Relaxed structures from a DFT study of the gas-phase abstraction Cu(iPr-amd) + CH3 → Cu(CH3CH(CH3)NC(CH2)NCH(CH3)CH3) + CH4; iPr-amd: N,N'-diisopropylacetamidinate

They can include metastable forms and fragments. Learned potentials proposed many of the starting structures.

A free molecule (8 C, 1 Cu, 16 H and 2 N atoms, doublet), relaxed in ωB97X-D3(BJ):
27
pbc="F F F"
Cu 1.814 -0.176 1.165
C -1.426 0.139 -0.915
H -2.053 -0.732 -1.109
H -1.739 1.1 -1.324
C -0.212 0.021 -0.136
N 0.573 1.067 0.16
C 0.215 2.447 -0.095
H -0.252 2.546 -1.095
C 1.495 3.281 -0.109
H 2.19 2.908 -0.877
H 1.282 4.343 -0.312
H 1.999 3.209 0.869
C -0.774 2.975 0.952
H -0.328 2.899 1.957
H -1.035 4.031 0.766
H -1.703 2.383 0.951
N 0.232 -1.145 0.356
C -0.333 -2.435 0.018
H -1.44 -2.381 0.007
C 0.059 -3.432 1.107
H -0.357 -4.433 0.907
H -0.301 -3.091 2.09
H 1.157 -3.518 1.158
C 0.138 -2.913 -1.361
H 1.238 -2.986 -1.374
H -0.16 -2.202 -2.147
H -0.28 -3.903 -1.611
